Relaxed crystal structures

KCr(C2O4)2·2H2O (C2/m), relaxed in r2SCAN+U+rVV10:
{"group": "C2/m", "cell": {"a": 6.465, "b": 7.162, "c": 9.748, "beta": 93.1}, "sites": [["K", "2a", 0, 0, 0], ["Cr", "2d", 0, 0.5, 0.5], ["H", "8j", 0.1415, 0.1135, 0.3991], ["C", "8j", 0.1259, 0.3916, 0.2433], ["O", "4i", 0.2018, 0, 0.444], ["O", "8j", 0.0571, 0.3194, 0.3549], ["O", "8j", 0.1882, 0.3033, 0.1474]]}

CrC2O4·2H2O (I222), relaxed in r2SCAN+U+rVV10:
{"group": "I222", "cell": {"a": 6.353, "b": 5.369, "c": 8.897}, "sites": [["Cr", "2a", 0, 0, 0], ["C", "4f", 0.6205, 0, 0.5], ["O", "8k", 0.2104, 0.2914, -0.0055], ["O", "4i", 0, 0, 0.2663], ["H", "8k", 0.0697, 0.1155, 0.3335]]}

CrO (Cccm), relaxed in r2SCAN+U+rVV10:
{"group": "Cccm", "cell": {"a": 4.121, "b": 4.217, "c": 5.353}, "sites": [["Cr", "4e", 0.25, 0.25, 0], ["O", "4a", 0, 0, 0.25]]}

Ba2CrO2(CO3) (Pmc21), relaxed in r2SCAN+U+rVV10:
{"group": "Pmc2_1", "cell": {"a": 7.887, "b": 5.747, "c": 5.703}, "sites": [["Cr", "2a", 0, 0.2461, 0], ["O", "2a", 0, 0.0009, 0.2507], ["O", "2a", 0, 0.5002, 0.2495], ["Ba", "4c", 0.2343, 0.7402, -0.0007], ["C", "2b", 0.5, 0.2616, 0.0367], ["O", "2b", 0.5, 0.4233, 0.1938], ["O", "4c", 0.3577, 0.1813, 0.961]]}

Ba4MnCrO4(CO3)2 (C2), relaxed in r2SCAN+U+rVV10:
{"group": "I2", "cell": {"a": 5.824, "b": 5.818, "c": 15.388, "beta": 89.22}, "sites": [["Cr", "2a", 0, 0, 0], ["Mn", "2b", 0, -0.0004, 0.5], ["O", "4c", 0.2417, 0.2424, 0], ["O", "4c", 0.2421, 0.7573, 0.0037], ["Ba", "4c", 0.4932, -0.0009, 0.1171], ["Ba", "4c", -0.0005, 0.5004, 0.1177], ["C", "4c", 0.0043, 0.0158, 0.2655], ["O", "4c", 0.1506, 0.163, 0.2361], ["O", "4c", 0.986, 0.9882, 0.3492], ["O", "4c", 0.8754, 0.8978, 0.2156]]}

Ba4FeCrO4(CO3)2 (P1), relaxed in r2SCAN+U+rVV10:
{"group": "P1", "cell": {"a": 5.778, "b": 5.791, "c": 8.657, "alpha": 107.9, "beta": 109.01, "gamma": 91.97}, "sites": [["Ba", "1a", 0, 0, 0], ["Ba", "1a", 0.2362, 0.2178, 0.4685], ["Ba", "1a", 0.4979, 0.4903, 0.9977], ["Ba", "1a", 0.7347, 0.7268, 0.4704], ["Fe", "1a", 0.6179, 0.1097, 0.2355], ["Cr", "1a", 0.1167, 0.609, 0.2343], ["C", "1a", 0.3612, 0.8813, 0.7665], ["C", "1a", 0.8332, 0.339, 0.7036], ["O", "1a", 0.0001, 0.522, 0.8076], ["O", "1a", 0.1886, 0.0051, 0.7154], ["O", "1a", 0.3541, 0.3676, 0.2288], ["O", "1a", 0.3705, 0.8622, 0.2407], ["O", "1a", 0.4161, 0.704, 0.6595], ["O", "1a", 0.4804, 0.9378, 0.9317], ["O", "1a", 0.7086, 0.2144, 0.7579], ["O", "1a", 0.7847, 0.278, 0.5375], ["O", "1a", 0.8661, 0.3589, 0.233], ["O", "1a", 0.8773, 0.8478, 0.2353]]}

Sr4ZnCrO4(CO3)2 (C2), relaxed in r2SCAN+U+rVV10:
{"group": "I2", "cell": {"a": 5.634, "b": 5.597, "c": 14.678, "beta": 89.19}, "sites": [["Cr", "2a", 0, 0, 0], ["Zn", "2b", 0, 0, 0.5], ["O", "4c", 0.2476, 0.2488, 0.0041], ["O", "4c", 0.2494, 0.7512, 0.0071], ["Sr", "4c", 0.4911, 0.0014, 0.1134], ["Sr", "4c", 0.001, 0.5003, 0.1131], ["C", "4c", -0.0066, 0.0239, 0.257], ["O", "4c", 0.1434, 0.1937, 0.2408], ["O", "4c", 0.9494, 0.9616, 0.3402], ["O", "4c", 0.8862, 0.9172, 0.192]]}

Ba2CrO2(CO3) (P-421m), relaxed in r2SCAN+U+rVV10:
{"group": "P-42_1m", "cell": {"a": 5.71, "c": 7.876}, "sites": [["Ba", "4d", 0, 0, 0.2359], ["Cr", "2c", 0, 0.5, 0.001], ["C", "2c", 0, 0.5, 0.4681], ["O", "2c", 0, 0.5, 0.3028], ["O", "4e", 0.1395, 0.6395, 0.5457], ["O", "4e", 0.2502, 0.7502, 0.0024]]}

Sr4MgCrO4(CO3)2 (C2), relaxed in r2SCAN+U+rVV10:
{"group": "I2", "cell": {"a": 5.628, "b": 5.612, "c": 14.472, "beta": 89.23}, "sites": [["Cr", "2a", 0, 0, 0], ["Mg", "2b", 0, -0.0002, 0.5], ["O", "4c", 0.2473, 0.2482, 0.0026], ["O", "4c", 0.2485, 0.7515, 0.0064], ["Sr", "4c", 0.4921, 0.0013, 0.1137], ["Sr", "4c", -0.0008, 0.501, 0.1137], ["C", "4c", -0.0035, 0.0187, 0.2625], ["O", "4c", 0.1478, 0.1769, 0.2351], ["O", "4c", 0.9707, 0.9805, 0.3502], ["O", "4c", 0.8699, 0.8994, 0.2059]]}

Ba2Cr(BO3)2 (C2/m), relaxed in r2SCAN+U+rVV10:
{"group": "C2/m", "cell": {"a": 10.146, "b": 5.159, "c": 6.168, "beta": 115.43}, "sites": [["Cr", "2a", 0, 0, 0], ["Ba", "4i", 0.7977, 0, 0.3129], ["B", "4i", 0.4598, 0, 0.2306], ["O", "4i", 0.3151, 0, 0.1793], ["O", "8j", 0.5362, 0.2316, 0.2582]]}

Ba2Cr(BO3)2 (C2/m), relaxed in r2SCAN+U:
{"group": "C2/m", "cell": {"a": 10.526, "b": 5.131, "c": 6.265, "beta": 116.22}, "sites": [["Cr", "2a", 0, 0, 0], ["Ba", "4i", 0.8021, 0, 0.3063], ["B", "4i", 0.4744, 0, 0.2302], ["O", "4i", 0.334, 0, 0.1744], ["O", "8j", 0.549, 0.2325, 0.2602]]}
